Relaxed structures: I41/a BaMoO4(001) on F-43m GaAs(100)

1 cell of BaMoO4(001) on 2 of GaAs(100), with [010] along [001]; the film is strained by +1.1% and +1.1% in the plane and −1.8% along its normal. The learned potential PET-MAD placed the film on the substrate, for up to three pairs of terminations. DFT then relaxed up to 6 Å on each side of the interface, with the rest of the substrate held and the rest of the film rigid, and the same atoms of each slab alone.

The interface (16 As, 6 Ba, 16 Ga, 6 Mo and 24 O atoms), relaxed in r2SCAN+rVV10:
68
Lattice="3.9949 3.9949 0 -3.9949 3.9949 0 0 0 53.76" pbc="T T F"
As -0.006 2.286 7.247
Ga -3.994 3.994 7.152
As -0.003 5.702 7.247
Ga 1.994 1.995 8.754
Ga 1.993 5.991 8.754
As -2 3.992 10.202
As 1.999 3.991 10.201
Ga 0 0 11.61
Ga 0 3.995 11.61
As 0 1.998 13.022
As 0 5.992 13.022
Ga -1.998 1.998 14.434
Ga 1.998 1.998 14.434
As -1.998 3.995 15.847
As 1.997 3.995 15.847
Ga 0 0 17.259
Ga 0 3.995 17.259
As 0 1.998 18.672
As 0 5.992 18.672
Ga -1.998 1.998 20.084
Ga 1.998 1.998 20.084
As -1.998 3.995 21.496
As 1.997 3.995 21.496
Ga 0 0.001 22.921
Ga 0 3.996 22.895
As 0.027 2.018 24.315
As -0.026 5.974 24.317
Ga -1.996 2 25.675
Ga 1.998 1.999 25.796
As -2.276 3.92 27.195
As 2.276 4.074 27.194
Ga 0 3.996 27.81
O 0.488 2.522 29.246
O -0.49 5.47 29.244
Ba -1.999 2 30.1
Mo 1.997 2 30.086
O 2.449 3.383 31.08
O -2.45 4.612 31.081
O -0.409 2.587 32.279
O 0.409 5.41 32.279
Ba -0.001 0.004 33.255
Mo -0.001 3.998 33.269
O 1.425 3.628 34.255
O -1.428 4.369 34.254
O -0.573 1.629 35.377
O 0.57 6.369 35.376
Ba 1.996 2 36.365
Mo 1.995 5.994 36.368
O -1.629 3.426 37.358
O 1.624 4.565 37.357
O 0.37 1.43 38.474
O -0.37 6.563 38.476
Mo -0.001 0.003 39.465
Ba -0.002 3.997 39.468
O -2.57 3.628 40.457
O 2.567 4.369 40.456
O 0.57 2.374 41.578
O -0.573 5.624 41.579
Ba -1.999 2.003 42.569
Mo 1.995 2 42.568
O 2.381 3.431 43.547
O -2.383 4.565 43.55
O -0.351 2.501 44.676
O 0.349 5.496 44.678
Mo -0.004 3.999 45.607
Ba -0.005 0.005 45.668
O 1.41 3.704 46.6
O -1.424 4.293 46.594

The strained slab of I41/a BaMoO4(001) alone (6 Ba, 6 Mo and 24 O atoms), relaxed in r2SCAN+rVV10:
36
Lattice="3.9949 3.9949 0 -3.9949 3.9949 0 0 0 30.72" pbc="T T F"
O 0.575 2.299 6.684
O -0.585 5.707 6.677
Ba 1.992 5.997 7.609
Mo 1.994 2.003 7.67
O 2.347 3.499 8.602
O -2.345 4.499 8.599
O -0.382 2.567 9.728
O 0.386 5.431 9.73
Ba 0 0.007 10.708
Mo 0.001 3.998 10.709
O 1.427 3.629 11.699
O -1.426 4.37 11.697
O -0.571 1.63 12.82
O 0.572 6.37 12.819
Mo -1.998 2 13.811
Ba 1.998 2.001 13.809
O -1.627 3.427 14.801
O 1.626 4.566 14.801
O 0.371 1.431 15.918
O -0.368 6.564 15.919
Mo 0.001 0.003 16.908
Ba 0 3.998 16.911
O -2.568 3.629 17.901
O 2.569 4.37 17.899
O 0.572 2.375 19.021
O -0.571 5.625 19.023
Ba -1.997 2.004 20.012
Mo 1.997 2.001 20.011
O 2.383 3.432 20.99
O -2.381 4.566 20.993
O -0.349 2.502 22.12
O 0.351 5.497 22.121
Ba -0.003 0.006 23.111
Mo -0.003 4 23.05
O 1.412 3.704 24.043
O -1.422 4.294 24.038

The interface (16 As, 6 Ba, 16 Ga, 6 Mo and 24 O atoms), relaxed in r2SCAN+rVV10:
68
Lattice="3.9949 3.9949 0 -3.9949 3.9949 0 0 0 56" pbc="T T F"
As 0.002 5.972 7.253
Ga -1.498 5.989 9.038
Ga 1.494 5.989 9.045
As -1.999 3.994 10.364
As 1.998 3.991 10.366
Ga 0 0.022 11.798
Ga -0.001 3.974 11.797
As 0 1.998 13.213
As 0 5.992 13.213
Ga -1.998 1.998 14.625
Ga 1.998 1.998 14.625
As -1.998 3.995 16.037
As 1.997 3.995 16.037
Ga 0 0 17.45
Ga 0 3.995 17.45
As 0 1.998 18.862
As 0 5.992 18.862
Ga -1.998 1.998 20.275
Ga 1.998 1.998 20.275
As -1.998 3.995 21.687
As 1.997 3.995 21.687
Ga 0 0 23.099
Ga 0 3.995 23.099
As 0.031 2.008 24.507
As -0.006 5.98 24.515
Ga -1.982 2.034 25.883
Ga -1.983 5.95 25.967
As 2.06 4.041 27.287
As -2.122 3.953 27.415
Ga 0.022 3.589 28.444
Ga -0.152 0.234 28.977
As 0.353 2.166 30.213
O -0.367 7.156 30.575
O 1.141 4.639 31.715
Mo 2.551 3.655 32.008
Ba -1.652 3.664 32.212
O -0.419 0.72 32.984
O 2.223 2.244 33.033
O 0.146 4.012 34.392
O 1.094 6.79 34.387
Ba 0.628 1.469 35.32
Mo 0.603 5.41 35.376
O 2.031 5.048 36.358
O -0.822 5.788 36.356
O 0.033 3.049 37.479
O -2.82 3.793 37.478
Mo -1.394 3.418 38.47
Ba 2.602 3.419 38.467
O -1.765 1.989 39.459
O -1.023 4.845 39.46
O 0.975 2.85 40.577
O -3.759 3.987 40.578
Mo 0.605 1.422 41.567
Ba 0.604 5.417 41.57
O -0.822 1.793 42.558
O -1.964 5.048 42.559
O 1.175 3.793 43.68
O 0.033 7.044 43.681
Ba -1.393 3.422 44.671
Mo 2.601 3.42 44.67
O 2.987 4.851 45.649
O -1.778 5.984 45.652
O 0.255 3.921 46.778
O 0.955 6.915 46.78
Mo 0.601 5.418 47.709
Ba 0.601 1.425 47.77
O 2.016 5.123 48.702
O -0.818 5.713 48.697
